Relaxed point defects in Bi4As2Se3 (P-3m1)

Each is one defect in a periodic cell, named by the atoms that it adds and removes. Nearby atoms may have rearranged, and its site needn't be the most stable one. Unless it was free, the lattice is the bulk crystal's, which may come from another functional.

Cl in place of one Se atom (As14Bi28ClSe20, charge +1), relaxed in r2SCAN+rVV10:
63
Lattice="8.3473 7.2289 0 -2.0868 10.8434 0 0 0 16.6988" pbc="T T T"
Se 2.095 3.61 0.037
Se 0.001 7.235 0.025
Se 4.184 7.219 0.031
Se 8.317 7.223 0.048
Se 2.098 10.841 0.032
Se 6.26 10.87 0.038
Se 4.185 14.459 0.03
Bi 2.054 6.04 1.924
Bi 6.297 6.059 1.877
Bi 0.023 9.647 1.928
Bi 4.15 9.603 1.924
Bi 6.254 13.205 1.877
Bi 2.028 13.27 1.875
Bi -0.011 2.409 1.961
As 0.008 4.82 3.529
As 4.162 4.799 3.533
As 2.1 8.429 3.536
As 6.276 8.424 3.527
As 4.204 12.035 3.527
As 0.024 12.056 3.52
As 6.287 15.683 3.535
Bi 2.22 3.703 5.371
Bi 6.144 10.929 5.361
Bi 6.259 17.933 5.375
Bi 0.019 7.205 5.487
Bi 4.194 7.281 5.482
Bi 2.048 10.854 5.484
Bi 4.176 14.464 5.465
Cl 0.037 2.391 6.86
Se 2.14 6.029 7.004
Se 6.298 6.021 6.996
Se 0.009 9.626 7.005
Se 4.19 9.672 6.998
Se 6.274 13.241 7
Se 2.106 13.278 7
Se -0.033 4.801 9.692
Se 4.148 4.82 9.705
Se 2.06 8.428 9.696
Se 6.246 8.434 9.691
Se -0.042 12.049 9.689
Se 4.148 12.041 9.706
Se 6.235 15.653 9.702
Bi 2.07 3.6 11.222
Bi -0.01 7.206 11.216
Bi 4.173 7.222 11.226
Bi 8.336 7.223 11.223
Bi 2.059 10.828 11.219
Bi 6.253 10.828 11.229
Bi 4.164 14.441 11.212
As -0.008 2.414 13.203
As 2.076 6.026 13.199
As 6.244 6.033 13.199
As -0.011 9.641 13.197
As 4.154 9.649 13.196
As 2.072 13.26 13.196
As 6.244 13.264 13.197
Bi -0.002 4.831 14.769
Bi 4.177 4.823 14.779
Bi 2.092 8.439 14.776
Bi 6.261 8.426 14.766
Bi 0.021 12.056 14.755
Bi 4.184 12.054 14.779
Bi 6.266 15.668 14.782

Cl in place of one Se atom (As14Bi28ClSe20, charge +1), relaxed in HSE06:
63
Lattice="8.3473 7.2289 0 -2.0868 10.8434 0 0 0 16.6988" pbc="T T T"
Se 4.175 14.458 0
Bi 2.075 6.018 1.868
Bi 4.16 9.639 1.9
Bi 2.078 13.243 1.893
Bi 6.246 13.249 1.894
Bi -0.014 2.462 1.979
Bi 6.205 5.991 1.977
Bi 0.037 9.601 1.987
As 0.02 4.807 3.476
As 4.191 4.823 3.476
As 2.095 8.42 3.476
As 6.263 8.431 3.495
As 0.022 12.047 3.488
As 4.192 12.042 3.475
As 6.28 15.645 3.494
Bi 0.003 0.013 5.413
Bi 2.102 10.868 5.424
Bi 6.248 10.86 5.422
Bi 4.178 14.452 5.435
Bi 2.068 3.607 5.467
Bi 4.198 7.227 5.461
Bi 0 7.267 5.473
Se 0.026 2.41 6.939
Se 2.112 6.025 6.944
Se 6.295 6.027 6.93
Se 0.033 9.649 6.936
Se 4.2 9.645 6.93
Se 2.112 13.255 6.944
Se 6.283 13.257 6.943
Se -0.022 4.819 9.749
Se 4.149 4.82 9.749
Se 4.15 12.05 9.748
Se 2.063 8.43 9.763
Se 6.23 8.427 9.755
Se -0.032 12.048 9.761
Se 6.235 15.666 9.753
Bi 2.062 10.849 11.231
Bi 6.258 10.809 11.218
Bi 4.192 14.47 11.223
Bi 2.078 3.623 11.258
Bi 0.011 7.216 11.269
Bi 4.156 7.207 11.267
Bi 6.257 18.066 11.277
As -0.017 2.429 13.198
As 2.072 6.033 13.216
As 6.241 6.028 13.204
As -0.001 9.644 13.197
As 4.168 9.656 13.215
As 2.072 13.251 13.215
As 6.243 13.269 13.215
Bi 6.225 8.474 14.708
Bi 0.055 12.086 14.713
Bi 6.274 15.612 14.712
Bi 0.014 4.828 14.798
Bi 4.183 4.833 14.799
Bi 2.099 8.438 14.792
Bi 4.186 12.057 14.824
Cl 0 0.003 16.697
Se 2.088 3.616 16.693
Se 0.003 7.226 16.694
Se 4.171 7.223 16.694
Se 6.262 10.848 16.696
Se 2.096 10.852 16.696

Cl in place of one Se atom (As14Bi28ClSe20, atomic moments summing to 0.7 μB), relaxed in HSE06:
63
Lattice="8.3473 7.2289 0 -2.0868 10.8434 0 0 0 16.6988" pbc="T T T"
Se -0.004 7.225 0.006
Se 4.172 7.221 0.003
Se 4.175 14.463 0.008
Bi 2.083 6.021 1.877
Bi 4.154 9.641 1.903
Bi 2.069 13.236 1.897
Bi 6.247 13.245 1.901
Bi -0.024 2.455 1.981
Bi 6.219 6.008 1.991
Bi 0.037 9.614 1.996
As 0.022 4.804 3.475
As 4.198 4.825 3.472
As 2.105 8.428 3.479
As 6.263 8.443 3.509
As 4.183 12.039 3.482
As 0.012 12.053 3.499
As 6.291 15.653 3.493
Bi 0.004 0.014 5.416
Bi 2.109 10.873 5.429
Bi 6.26 10.873 5.427
Bi 4.182 14.463 5.425
Bi 2.076 3.623 5.466
Bi 4.194 7.229 5.457
Bi 0.001 7.272 5.467
Se 0.036 2.414 6.929
Se 2.109 6.041 6.948
Se 6.29 6.033 6.929
Se 0.036 9.649 6.933
Se 4.207 9.646 6.921
Se 2.128 13.263 6.938
Se 6.29 13.272 6.942
Se -0.028 4.815 9.75
Se 4.154 12.046 9.743
Se 4.135 4.825 9.755
Se 2.057 8.441 9.771
Se 6.226 8.437 9.756
Se -0.027 12.055 9.762
Se 6.226 15.674 9.762
Bi 6.259 10.819 11.225
Bi 2.067 10.865 11.237
Bi 4.184 14.47 11.225
Bi 2.076 3.63 11.267
Bi 0.003 7.219 11.263
Bi 4.149 7.219 11.264
Bi 8.341 7.238 11.274
As -0.027 2.431 13.199
As 2.082 6.045 13.21
As 6.252 6.032 13.193
As 0.001 9.642 13.183
As 4.159 9.657 13.212
As 2.065 13.258 13.219
As 6.241 13.28 13.216
Bi 6.227 8.474 14.698
Bi 0.042 12.08 14.7
Bi 6.285 15.633 14.71
Bi 0.015 4.844 14.79
Bi 4.193 4.852 14.795
Bi 2.107 8.449 14.789
Bi 4.179 12.066 14.813
Cl 0 0.004 16.695
Se 2.09 3.62 16.685
Se 2.094 10.859 16.688
Se 6.27 10.858 16.684
